Relaxed structures from a DFT study of these cases:
- an O vacancy with added H near the interface of amorphous HfO2 on amorphous In3GaZn2O8
- an O vacancy near the interface of amorphous HfO2 on amorphous In3GaZn2O8

They can include metastable forms and reference structures, such as a clean host or a free molecule. Learned potentials proposed many of the starting structures, and made any amorphous part.

A periodic cell (Ga10HHf40In30O159Zn20, charge +3), relaxed in r2SCAN:
260
Lattice="11 0 0 0 11 0 0 0 26.6804" pbc="T T T"
O 4.384 5.714 0.343
In 1.736 9.223 0.259
O 5.087 10.969 0.51
Ga 0.846 4.052 0.721
O 3.482 8.237 0.743
In 9.633 1.801 0.912
O 10.51 5.357 0.888
Zn 5.056 1.835 1.064
O 0.422 7.745 1.136
O 7.001 5.269 1.417
Zn 6.915 7.361 1.432
O 7.416 9.627 1.491
O 8.865 7.313 1.643
In 9.632 9.362 1.769
O 0.599 2.591 1.905
O 1.958 5.034 1.947
O 0.717 10.172 1.907
In 1.884 0.919 1.983
In 4.867 9.484 1.965
In 3.656 6.493 2.102
Zn 7.212 0.385 2.275
In 8.885 5.202 2.294
O 9.246 0.375 2.425
O 3.578 2.115 2.431
Zn 5.886 4.104 2.431
Ga 0.741 6.412 2.407
O 6.411 2.251 2.463
O 9.156 3.151 2.731
O 5.385 7.586 2.771
O 3.134 10.381 2.963
Zn 3.013 3.774 3.232
O 2.112 7.274 3.36
O 4.581 5.008 3.493
O 10.518 5.82 3.642
O 5.767 10.676 3.571
In 1.559 9.204 3.708
Zn 4.234 0.84 3.854
Zn 7.731 2.431 3.88
In 0 3.358 3.941
O 10.294 9.067 3.896
O 0.733 1.236 4.236
O 7.897 5.585 4.212
In 9.955 0.132 4.425
In 9.224 7.335 4.543
In 5.763 6.573 4.645
O 1.854 3.92 4.746
O 7.996 0.662 4.827
O 7.29 8.06 4.889
In 6.633 9.902 5.319
O 3.536 1.276 5.561
O 6.984 3.078 5.583
O 9.755 3.571 5.611
Ga 8.052 4.601 5.804
O 3.846 6.972 5.786
O 1.879 9.398 5.815
In 2.623 5.279 6.087
In 1.559 0.962 6.19
O 6.313 5.479 6.325
O 10.02 7.704 6.434
O 10.578 0.049 6.466
Ga 3.352 8.524 6.64
O 4.819 9.685 6.559
In 7.652 1.421 6.767
Zn 5.413 3.588 6.804
Zn 0.169 9.172 6.803
Ga 4.319 0.429 7.006
O 7.556 10.353 7.158
O 0.999 5.511 7.352
O 5.655 1.56 7.468
In 10.663 3.894 7.528
O 3.709 4.212 7.479
O 8.809 5.128 7.506
Ga 9.266 6.898 7.848
O 0.8 2.15 7.861
O 2.784 0.295 8
O 8.937 2.243 8.117
Zn 6.336 6.071 8.114
O 2.866 8.159 8.445
O 7.663 7.465 8.505
In 10.251 0.615 8.561
O 6.199 3.963 8.639
O 0.31 9.73 8.698
Zn 1.492 6.65 8.807
In 7.135 9.43 8.957
Zn 2.196 2.029 9.198
O 10.511 7.038 9.281
Zn 5.797 1.852 9.437
In 8.116 3.847 9.37
In 4.179 4.485 9.547
In 2.249 9.94 9.605
O 10.185 4.298 9.72
O 5.391 6.2 9.789
O 8.978 10.09 9.789
O 4.006 2.421 9.86
O 6.308 0.062 10.031
Ga 10.321 8.8 10.127
O 2.661 6.029 10.259
In 4.086 7.629 10.511
O 10.089 1.307 10.565
O 1.894 0.679 10.691
O 7.29 2.471 10.69
O 6.145 8.622 10.72
Ga 9.818 5.993 10.797
O 1.734 3.278 10.961
O 8.099 5.284 10.962
O 0.95 8.787 11.067
O 3.747 9.582 11.068
In 8.196 0.635 11.19
O 9.163 7.761 11.328
In 10.732 3.134 11.419
In 6.947 6.869 11.414
Ga 5.462 10.289 11.583
Zn 0.437 0.383 11.889
In 3.341 1.942 11.855
O 4.027 4.131 12.034
In 2.066 5.039 12.05
O 10.836 5.28 12.182
Zn 6.449 2.964 12.33
O 5.318 1.197 12.352
O 4.963 6.881 12.485
O 7.388 10.314 12.612
O 10.808 1.845 13.044
O 10.435 10.152 13.043
In 0.978 8.564 13.111
In 8.853 8.806 13.158
O 7.816 1.821 13.293
Ga 4.797 5.23 13.276
O 2.449 1.022 13.514
O 2.051 6.646 13.475
O 5.042 9.988 13.573
O 6.303 4.276 13.691
O 7.372 7.442 13.663
H 8.479 2.293 13.813
O 1.305 4.021 13.942
Zn 5.577 8.164 13.879
O 10.388 7.533 14.014
Hf 6.386 0.487 14.231
Hf 0.109 5.667 14.323
Zn 3.303 10.506 14.356
Zn 9.906 0.443 14.603
Hf 1.141 2.132 14.668
O 2.175 8.857 14.795
O 4.149 5.311 15.016
O 5.09 1.928 15.07
O 9.381 5.196 15.194
O 8.165 0.057 15.285
Zn 7.916 6.549 15.306
Hf 3.017 7.021 15.416
O 0.603 0.093 15.494
O 10.27 2.365 15.471
O 4.813 8.01 15.634
Hf 5.704 3.859 15.702
O 1.265 6.056 15.984
O 2.431 2.428 16.215
O 7.415 2.635 16.201
O 5.912 10.809 16.189
O 3.156 10.726 16.334
O 6.771 5.387 16.397
Hf 9.178 3.641 16.513
Hf 1.387 9.808 16.718
Hf 4.361 1.215 16.887
O 7.665 7.88 16.874
Hf 7.787 0.755 17.208
Hf 5.813 8.908 17.161
O 4.695 3.378 17.348
O 10.805 8.21 17.349
O 2.575 7.825 17.364
O 0.103 4.082 17.534
O 9.517 10.648 17.641
Hf 1.979 3.298 17.922
Hf 0.879 6.573 17.936
O 8.676 4.727 18.137
O 9.192 2.072 18.169
O 5.982 1.241 18.322
Hf 7.055 5.995 18.339
Hf 9.039 8.743 18.281
O 5.361 7.382 18.419
O 7.246 9.961 18.445
O 4.543 9.875 18.511
O 1.296 10.669 18.526
O 3.347 1.868 18.682
O 2.234 5.125 18.792
O 0.844 2.124 19.108
Hf 10.458 0.539 19.244
Hf 10.067 3.677 19.427
O 6.008 4.783 19.366
Hf 3.699 8.143 19.448
Hf 5.247 2.975 19.463
O 10.717 5.86 19.535
O 8.342 7.177 19.452
O 1.54 7.657 19.727
O 10.048 9.413 19.94
Hf 5.927 10.709 20.01
Hf 2.496 0.66 20.117
O 6.829 2.394 20.51
O 4.521 1.005 20.723
O 9.8 1.94 20.674
O 8.702 4.5 20.681
Hf 1.556 5.705 20.749
O 3.652 6.556 20.71
O 2.715 9.687 20.74
O 5.093 9.028 20.907
O 0.604 0.161 21.017
O 0.482 3.956 21.044
Hf 9.301 6.336 21.142
O 4.289 3.667 21.152
Hf 0.698 9.054 21.208
O 7.388 10.614 21.319
O 2.283 1.901 21.729
O 0.134 6.945 21.886
Hf 7.52 3.446 21.982
Hf 0.282 2.097 22.103
O 8.034 7.589 22.081
Hf 4.442 5.46 22.26
O 6.446 5.166 22.389
O 2.286 5.591 22.604
Hf 3.914 9.107 22.613
Hf 4.158 2.122 22.659
Hf 8.21 9.502 22.658
O 1.97 8.539 22.826
O 10.228 9.365 22.779
O 4.211 0.002 23.113
O 8.897 5.345 23.061
O 6.212 2.325 23.235
O 8.944 2.575 23.248
O 4.819 7.346 23.289
O 4.066 4.012 23.646
O 0.599 0.637 23.719
O 0.465 3.22 23.81
Hf 7.286 6.56 23.809
Hf 1.374 6.854 23.869
O 8.63 10.891 24.235
O 7.284 8.62 24.265
Hf 9.752 4.175 24.529
O 3.218 1.792 24.551
Hf 7.54 1.668 24.663
Hf 10.51 10.216 24.692
O 6.145 0.157 24.913
O 10.949 5.878 24.909
O 3.748 9.167 24.864
O 5.775 5.764 24.992
O 2.817 6.283 25.095
O 0.589 8.469 25.247
Hf 4.14 0.088 25.262
Hf 1.196 1.856 25.263
O 8.063 3.479 25.461
O 8.424 6.236 25.495
Hf 3.874 4.292 25.613
Hf 4.515 7.353 25.598
Hf 7.283 9.865 26.084
O 10.863 0.523 26.198
O 10.617 3.087 26.183
O 9.292 9.113 26.225
O 2.189 3.466 26.283
Zn 6.774 4.641 26.292
O 5.304 3.116 26.352
Hf 10.049 7.075 26.355
O 2.403 0.281 26.518
O 7.938 0.928 26.621
O 6.057 8.259 26.573

A periodic cell (Ga10HHf40In30O159Zn20, charge +3), relaxed in HSE06:
260
Lattice="11 0 0 0 11 0 0 0 26.6804" pbc="T T T"
O 4.377 5.761 0.339
In 1.728 9.22 0.261
O 5.067 10.985 0.526
Ga 0.837 4.048 0.729
O 3.482 8.266 0.738
In 9.645 1.791 0.915
O 10.51 5.361 0.894
Zn 5.051 1.84 1.089
O 0.424 7.75 1.123
O 7.029 5.285 1.416
Zn 6.914 7.375 1.426
O 7.432 9.643 1.478
O 8.87 7.33 1.613
In 9.629 9.373 1.768
In 1.898 0.912 1.94
O 0.612 2.574 1.905
O 1.956 5.047 1.934
O 0.713 10.176 1.904
In 4.849 9.498 1.967
In 3.657 6.516 2.098
Zn 7.207 0.379 2.297
In 8.898 5.219 2.308
O 9.248 0.383 2.433
O 3.563 2.112 2.447
Zn 5.892 4.112 2.388
Ga 0.741 6.42 2.396
O 6.426 2.257 2.474
O 9.18 3.171 2.745
O 5.378 7.606 2.769
O 3.113 10.383 2.956
Zn 3.012 3.796 3.215
O 2.112 7.301 3.323
O 4.592 5.023 3.458
O 10.507 5.878 3.632
O 5.747 10.67 3.58
In 1.546 9.21 3.699
Zn 4.201 0.831 3.866
Zn 7.746 2.437 3.887
O 10.282 9.08 3.894
In 0.005 3.334 3.955
O 7.911 5.595 4.222
O 0.692 1.251 4.283
In 9.941 0.127 4.437
In 5.763 6.566 4.634
In 9.221 7.35 4.556
O 1.845 3.961 4.721
O 7.99 0.649 4.837
O 7.28 8.062 4.873
In 6.61 9.888 5.317
O 3.496 1.259 5.573
O 7.01 3.074 5.599
O 9.776 3.6 5.621
Ga 8.062 4.604 5.807
O 3.828 6.956 5.776
O 1.861 9.378 5.8
In 2.614 5.268 6.097
In 1.533 0.948 6.211
O 6.316 5.482 6.311
O 10.014 7.695 6.442
O 10.564 0.034 6.482
O 4.785 9.686 6.53
Ga 3.335 8.511 6.626
In 7.63 1.402 6.771
Zn 5.43 3.594 6.81
Zn 0.166 9.165 6.812
Ga 4.3 0.422 7.004
O 7.495 10.345 7.159
O 1.007 5.482 7.372
O 5.637 1.553 7.465
In 10.658 3.888 7.537
O 3.722 4.226 7.474
O 8.807 5.122 7.516
O 0.785 2.143 7.87
Ga 9.268 6.887 7.856
O 2.773 0.286 8.008
O 8.917 2.212 8.117
Zn 6.352 6.066 8.11
O 2.849 8.157 8.432
O 7.666 7.473 8.485
In 10.247 0.611 8.569
O 6.208 3.967 8.642
O 0.308 9.729 8.711
Zn 1.498 6.641 8.813
In 7.148 9.421 8.967
Zn 2.191 2.011 9.212
O 10.51 7.026 9.289
Zn 5.783 1.836 9.44
In 8.112 3.825 9.372
In 4.184 4.488 9.53
In 2.247 9.93 9.608
O 10.168 4.273 9.726
O 5.381 6.196 9.778
O 8.98 10.083 9.787
O 4.005 2.441 9.868
O 6.313 0.047 10.034
Ga 10.325 8.792 10.13
O 2.671 6.021 10.269
In 4.095 7.61 10.516
O 10.08 1.294 10.57
O 1.908 0.663 10.702
O 7.285 2.459 10.688
O 6.161 8.608 10.726
Ga 9.812 5.98 10.799
O 8.088 5.294 10.937
O 1.73 3.271 10.961
O 3.764 9.557 11.032
O 0.941 8.806 11.087
In 8.187 0.629 11.18
O 9.168 7.753 11.323
In 10.741 3.117 11.414
In 6.944 6.86 11.423
Ga 5.464 10.276 11.579
Zn 0.435 0.371 11.894
In 3.34 1.946 11.856
In 2.061 5.026 12.047
O 4.005 4.122 12.057
O 10.836 5.262 12.172
O 5.311 1.185 12.346
Zn 6.443 2.944 12.337
O 4.975 6.862 12.483
O 7.404 10.316 12.608
O 10.827 1.845 13.036
In 0.963 8.547 13.121
In 8.856 8.798 13.136
O 10.434 10.136 13.062
O 7.813 1.814 13.295
Ga 4.787 5.218 13.284
O 2.465 1.032 13.513
O 2.043 6.634 13.472
O 5.051 9.98 13.559
O 6.292 4.268 13.69
O 7.383 7.446 13.658
H 8.471 2.281 13.819
O 1.305 4.018 13.942
Zn 5.582 8.154 13.878
O 10.379 7.516 13.997
Hf 6.393 0.477 14.226
Hf 0.116 5.658 14.318
Zn 3.309 10.505 14.352
Zn 9.912 0.428 14.622
Hf 1.147 2.124 14.665
O 2.175 8.854 14.781
O 4.155 5.318 15.022
O 5.111 1.923 15.073
O 9.395 5.186 15.199
O 8.16 0.063 15.292
Zn 7.933 6.545 15.304
Hf 3.014 7.019 15.413
O 0.618 0.094 15.499
O 10.273 2.36 15.458
O 4.809 8.01 15.63
Hf 5.721 3.856 15.704
O 1.261 6.061 15.984
O 2.433 2.428 16.218
O 7.425 2.639 16.215
O 5.914 10.807 16.192
O 3.169 10.727 16.33
O 6.777 5.389 16.394
Hf 9.197 3.631 16.519
Hf 1.409 9.81 16.72
Hf 4.369 1.224 16.885
O 7.667 7.877 16.883
Hf 7.783 0.756 17.211
Hf 5.813 8.903 17.162
O 4.71 3.363 17.342
O 2.568 7.832 17.351
O 10.805 8.216 17.356
O 0.104 4.064 17.538
O 9.504 10.651 17.653
Hf 1.978 3.294 17.923
Hf 0.886 6.586 17.936
O 8.687 4.727 18.133
O 9.205 2.071 18.167
O 5.984 1.235 18.331
Hf 7.065 5.991 18.335
Hf 9.039 8.747 18.286
O 5.366 7.381 18.419
O 7.24 9.956 18.443
O 4.547 9.861 18.516
O 1.299 10.674 18.523
O 3.355 1.876 18.684
O 2.228 5.125 18.784
O 0.857 2.121 19.116
Hf 10.466 0.541 19.243
O 6.012 4.777 19.348
Hf 10.071 3.676 19.43
Hf 5.254 2.973 19.471
O 10.727 5.863 19.534
O 8.351 7.176 19.453
Hf 3.716 8.136 19.465
O 1.555 7.654 19.724
O 10.057 9.42 19.938
Hf 5.919 10.699 20.007
Hf 2.498 0.666 20.116
O 6.83 2.405 20.521
O 4.521 1.002 20.721
O 9.814 1.941 20.67
O 8.704 4.501 20.677
Hf 1.56 5.708 20.745
O 3.651 6.54 20.714
O 2.713 9.691 20.742
O 5.082 9.019 20.91
O 0.612 0.165 21.012
O 0.484 3.961 21.04
Hf 9.309 6.332 21.137
O 4.308 3.667 21.168
Hf 0.703 9.059 21.205
O 7.378 10.593 21.313
O 2.291 1.903 21.73
O 0.142 6.949 21.878
Hf 7.516 3.463 21.989
Hf 0.291 2.103 22.097
O 8.053 7.586 22.086
Hf 4.435 5.462 22.279
O 6.443 5.183 22.395
O 2.283 5.592 22.605
Hf 3.909 9.118 22.619
Hf 4.165 2.124 22.666
Hf 8.217 9.5 22.652
O 1.97 8.541 22.823
O 10.235 9.371 22.776
O 4.222 0.01 23.122
O 8.894 5.337 23.05
O 6.218 2.331 23.241
O 8.937 2.585 23.249
O 4.809 7.357 23.286
O 0.597 0.648 23.714
O 4.07 4.011 23.663
O 0.45 3.222 23.812
Hf 7.294 6.563 23.805
Hf 1.374 6.859 23.865
O 8.634 10.885 24.225
O 7.298 8.62 24.259
Hf 9.742 4.188 24.536
O 3.218 1.788 24.559
Hf 7.557 1.668 24.654
Hf 10.519 10.222 24.686
O 6.15 0.17 24.933
O 10.952 5.888 24.91
O 3.75 9.178 24.854
O 5.777 5.787 24.993
O 2.825 6.295 25.085
O 0.598 8.48 25.245
Hf 4.143 0.091 25.268
Hf 1.192 1.871 25.253
O 8.05 3.482 25.448
O 8.441 6.219 25.477
Hf 3.858 4.327 25.625
Hf 4.52 7.375 25.596
Hf 7.304 9.873 26.077
O 10.87 0.533 26.186
O 10.606 3.091 26.192
O 9.307 9.121 26.219
O 2.175 3.48 26.275
Zn 6.777 4.655 26.289
O 5.269 3.183 26.432
Hf 10.046 7.081 26.361
O 2.397 0.271 26.517
O 7.967 0.934 26.604
O 6.062 8.282 26.563

A periodic cell (Ga10HHf40In30O159Zn20, charge +3), relaxed in HSE06:
260
Lattice="11 0 0 0 11 0 0 0 26.6804" pbc="T T T"
O 4.374 5.767 0.341
In 1.724 9.224 0.261
O 5.068 10.988 0.528
Ga 0.836 4.05 0.732
O 3.479 8.27 0.741
In 9.644 1.79 0.916
O 10.511 5.364 0.898
Zn 5.053 1.842 1.094
O 0.421 7.754 1.126
O 7.029 5.287 1.418
Zn 6.912 7.377 1.429
O 7.432 9.646 1.483
O 8.868 7.332 1.619
In 9.627 9.375 1.772
In 1.903 0.913 1.938
O 0.614 2.573 1.909
O 1.954 5.048 1.941
O 0.712 10.18 1.907
In 4.847 9.5 1.968
In 3.654 6.519 2.1
Zn 7.206 0.38 2.306
In 8.897 5.218 2.309
O 9.248 0.385 2.44
Zn 5.891 4.112 2.385
Ga 0.738 6.422 2.398
O 3.564 2.113 2.456
O 6.426 2.257 2.482
O 9.18 3.169 2.747
O 5.376 7.608 2.773
O 3.113 10.386 2.961
Zn 3.012 3.798 3.221
O 2.11 7.302 3.326
O 4.593 5.024 3.46
O 10.503 5.881 3.635
O 5.744 10.669 3.585
In 1.545 9.212 3.699
Zn 4.197 0.831 3.879
Zn 7.747 2.434 3.895
O 10.281 9.079 3.902
In 0.009 3.328 3.952
O 7.906 5.587 4.223
O 0.693 1.249 4.297
In 9.941 0.126 4.445
In 5.761 6.56 4.635
In 9.217 7.347 4.558
O 1.845 3.963 4.729
O 7.987 0.642 4.842
O 7.277 8.053 4.88
In 6.602 9.878 5.319
O 3.503 1.258 5.592
O 7.006 3.064 5.613
O 9.774 3.597 5.612
Ga 8.057 4.596 5.805
O 3.83 6.957 5.78
O 1.86 9.376 5.802
In 2.618 5.269 6.105
In 1.538 0.934 6.223
O 6.32 5.481 6.317
O 10.565 0.023 6.49
O 10.001 7.684 6.452
O 4.784 9.685 6.542
Ga 3.333 8.511 6.633
In 7.619 1.38 6.779
Zn 5.428 3.581 6.825
Zn 0.164 9.151 6.81
Ga 4.304 0.422 7.028
O 7.5 10.321 7.161
O 1.005 5.474 7.378
O 5.64 1.552 7.499
In 10.671 3.873 7.516
O 3.732 4.242 7.488
O 8.814 5.102 7.517
O 0.786 2.134 7.884
Ga 9.268 6.869 7.867
O 2.769 0.276 8.019
O 8.929 2.194 8.101
Zn 6.327 6.064 8.114
O 2.84 8.145 8.432
O 7.671 7.435 8.534
In 10.248 0.586 8.577
O 6.209 3.976 8.652
O 0.303 9.702 8.712
Zn 1.49 6.633 8.825
In 7.153 9.405 8.974
Zn 2.184 1.999 9.244
In 8.122 3.805 9.315
O 10.495 6.991 9.311
Zn 5.785 1.839 9.502
In 4.176 4.484 9.552
In 2.234 9.917 9.616
O 10.129 4.281 9.749
O 5.391 6.188 9.804
O 8.984 10.052 9.805
O 4.004 2.44 9.874
O 6.34 0.045 10.023
Ga 10.316 8.757 10.131
O 2.667 6.009 10.275
In 4.087 7.593 10.537
O 10.075 1.274 10.572
O 1.917 0.65 10.72
O 7.322 2.485 10.697
O 6.154 8.616 10.736
Ga 9.778 5.935 10.838
O 1.733 3.268 10.947
O 3.742 9.532 11.037
O 8.034 5.173 11.116
O 0.924 8.768 11.088
In 8.168 0.63 11.188
O 9.119 7.695 11.319
In 10.757 3.088 11.406
In 6.94 6.869 11.439
Ga 5.431 10.275 11.573
Zn 0.449 0.36 11.91
In 3.413 1.948 11.883
O 3.986 4.126 12.072
In 2.051 5.013 12.057
O 10.825 5.232 12.192
O 5.302 1.071 12.308
Zn 7.118 3.498 12.293
O 4.963 6.866 12.491
O 7.447 10.326 12.631
O 10.824 1.835 13.042
In 0.976 8.534 13.125
In 8.863 8.794 13.135
O 10.458 10.117 13.077
O 7.831 1.926 13.278
Ga 4.78 5.215 13.281
O 2.477 1.038 13.518
O 2.039 6.624 13.477
O 5.068 9.956 13.591
O 6.36 4.416 13.73
O 7.387 7.448 13.66
H 8.584 2.139 13.843
Zn 5.59 8.146 13.899
O 1.304 4.014 13.951
O 10.379 7.503 13.984
Hf 6.372 0.534 14.162
Hf 0.114 5.652 14.331
Zn 3.325 10.501 14.347
Zn 9.937 0.376 14.664
Hf 1.151 2.121 14.665
O 2.188 8.849 14.782
O 4.145 5.304 15.019
O 5.104 1.965 15.052
O 9.384 5.184 15.197
O 8.15 0.133 15.258
Zn 7.915 6.542 15.308
Hf 3.017 7.014 15.417
O 0.641 0.088 15.507
O 10.278 2.354 15.464
O 4.809 7.993 15.649
Hf 5.722 3.881 15.712
O 1.26 6.063 15.992
O 2.436 2.433 16.22
O 7.417 2.671 16.229
O 5.919 10.838 16.175
O 3.185 10.732 16.33
O 6.755 5.423 16.42
Hf 9.204 3.631 16.523
Hf 1.436 9.805 16.73
Hf 4.372 1.245 16.87
O 7.668 7.905 16.876
Hf 7.77 0.771 17.19
Hf 5.81 8.927 17.156
O 4.711 3.385 17.346
O 2.567 7.84 17.353
O 10.807 8.225 17.356
O 0.105 4.074 17.54
O 9.496 10.665 17.634
Hf 1.979 3.304 17.923
Hf 0.883 6.595 17.942
O 8.687 4.74 18.13
O 9.206 2.082 18.166
O 5.977 1.251 18.324
Hf 9.036 8.763 18.277
Hf 7.062 6.006 18.35
O 5.375 7.404 18.427
O 7.236 9.976 18.439
O 4.545 9.874 18.518
O 1.302 10.681 18.522
O 3.357 1.888 18.68
O 2.228 5.133 18.788
O 0.859 2.128 19.115
Hf 10.461 0.551 19.233
Hf 10.068 3.686 19.431
O 6.013 4.788 19.363
Hf 5.252 2.983 19.471
O 10.727 5.87 19.538
O 8.359 7.194 19.455
Hf 3.723 8.146 19.47
O 1.554 7.663 19.727
O 10.058 9.442 19.928
Hf 5.92 10.714 20.004
Hf 2.497 0.677 20.112
O 6.827 2.407 20.521
O 4.519 1.013 20.721
O 9.812 1.948 20.666
O 8.701 4.512 20.678
Hf 1.56 5.716 20.747
O 3.652 6.55 20.718
O 2.712 9.701 20.744
O 5.082 9.032 20.913
O 0.611 0.176 21.008
O 0.482 3.967 21.042
Hf 9.309 6.342 21.139
O 4.306 3.675 21.171
Hf 0.702 9.071 21.202
O 7.375 10.6 21.315
O 2.289 1.911 21.73
O 0.14 6.957 21.88
Hf 7.513 3.469 21.988
Hf 0.289 2.109 22.094
O 8.049 7.592 22.088
Hf 4.434 5.468 22.282
O 6.441 5.188 22.399
O 2.282 5.599 22.607
Hf 3.907 9.126 22.62
Hf 4.162 2.131 22.667
Hf 8.212 9.506 22.654
O 1.967 8.549 22.822
O 10.231 9.379 22.772
O 4.221 0.018 23.124
O 8.893 5.345 23.053
O 6.216 2.337 23.243
O 8.935 2.591 23.247
O 4.808 7.365 23.289
O 0.595 0.653 23.714
O 4.068 4.017 23.667
O 0.448 3.226 23.813
Hf 7.292 6.569 23.808
Hf 1.372 6.867 23.866
O 8.633 10.891 24.226
O 7.296 8.626 24.263
Hf 9.742 4.193 24.536
O 3.216 1.793 24.562
Hf 7.556 1.673 24.653
Hf 10.517 10.227 24.685
O 6.149 0.175 24.935
O 10.95 5.894 24.911
O 3.747 9.184 24.856
O 5.774 5.793 24.996
O 2.823 6.302 25.087
O 0.595 8.486 25.246
Hf 4.143 0.097 25.27
Hf 1.19 1.876 25.252
O 8.05 3.486 25.448
O 8.438 6.224 25.482
Hf 3.857 4.333 25.628
Hf 4.518 7.381 25.598
Hf 7.302 9.879 26.082
O 10.869 0.536 26.186
O 10.605 3.094 26.195
O 9.305 9.125 26.222
O 2.174 3.484 26.277
Zn 6.778 4.66 26.289
O 5.267 3.189 26.44
Hf 10.044 7.086 26.363
O 2.398 0.275 26.521
O 7.966 0.938 26.606
O 6.059 8.288 26.569
